Relaxed crystal structures

Y2MnO4(AsO4) (I-4m2), relaxed in r2SCAN+U:
{"group": "I-4m2", "cell": {"a": 7.086, "c": 6.256}, "sites": [["Y", "2a", 0, 0, 0], ["Y", "2c", 0, 0.5, 0.25], ["Mn", "2b", 0, 0, 0.5], ["As", "2d", 0, 0.5, 0.75], ["O", "8i", 0.1812, 0, 0.6748], ["O", "8i", 0.319, 0, 0.0749]]}

Y2MnO4 (I4/mmm), relaxed in r2SCAN+U:
{"group": "I4/mmm", "cell": {"a": 3.975, "c": 11.467}, "sites": [["Y", "4e", 0, 0, 0.3479], ["Mn", "2a", 0, 0, 0], ["O", "4c", 0, 0.5, 0], ["O", "4d", 0, 0.5, 0.25]]}
